Relaxed structures: Im-3m Na(100) on F-43m GaSb(100)

2 cells of Na(100) on 2 of GaSb(100), with [011] along [001]; the film is strained by +3.3% and +3.3% in the plane and −3.7% along its normal. The learned potential PET-MAD placed the film on the substrate, for up to three pairs of terminations. DFT then relaxed up to 6 Å on each side of the interface, with the rest of the substrate held and the rest of the film rigid, and the same atoms of each slab alone.

The interface (Ga16Na12Sb16), relaxed in r2SCAN+rVV10:
44
Lattice="4.3202 4.3202 0 -4.3202 4.3202 0 0 0 48" pbc="T T F"
Sb 2.071 4.321 6.801
Ga 2.164 2.728 8.786
Ga 2.168 5.904 8.789
Sb 0.003 2.159 10.209
Sb 0.004 6.491 10.206
Ga -4.298 4.324 11.761
Ga -0.023 4.326 11.75
Sb -2.16 4.32 13.29
Sb 2.16 4.32 13.29
Ga -2.16 2.16 14.817
Ga 2.16 2.16 14.817
Sb 0 2.16 16.345
Sb 0 6.48 16.345
Ga 0 0 17.872
Ga 0 4.32 17.872
Sb -2.16 4.32 19.4
Sb 2.16 4.32 19.4
Ga -2.16 2.16 20.927
Ga 2.16 2.16 20.927
Sb 0 2.16 22.454
Sb 0 6.48 22.454
Ga 0 0 23.982
Ga 0 4.32 23.982
Sb -2.16 4.32 25.509
Sb 2.16 4.32 25.509
Ga 2.166 2.177 27.02
Ga 2.166 6.463 27.014
Sb 0.002 2.142 28.563
Sb 0.013 6.493 28.563
Ga 0.003 4.318 30.293
Ga -4.276 4.319 30.364
Na 2.173 2.561 30.671
Na 2.172 6.072 30.717
Sb -2.082 4.334 32.169
Na 0.048 2.157 33.243
Na -0.005 6.582 33.245
Na -2.102 4.351 35.335
Na 2.172 4.368 35.43
Na 0.036 2.198 37.472
Na 0.036 6.518 37.472
Na -2.136 4.343 39.475
Na 2.185 4.343 39.475
Na 0.025 2.187 41.486
Na 0.025 6.507 41.486

The strained slab of Im-3m Na(100) alone (Na12), relaxed in r2SCAN+rVV10:
12
Lattice="4.3202 4.3202 0 -4.3202 4.3202 0 0 0 23.04" pbc="T T F"
Na -2.096 4.341 6.509
Na 2.215 4.354 6.512
Na 0.064 2.181 8.54
Na 0.054 6.508 8.539
Na -2.095 4.337 10.508
Na 2.219 4.345 10.507
Na 0.068 2.184 12.517
Na 0.068 6.505 12.517
Na -2.104 4.33 14.52
Na 2.216 4.33 14.52
Na 0.056 2.173 16.531
Na 0.056 6.494 16.531
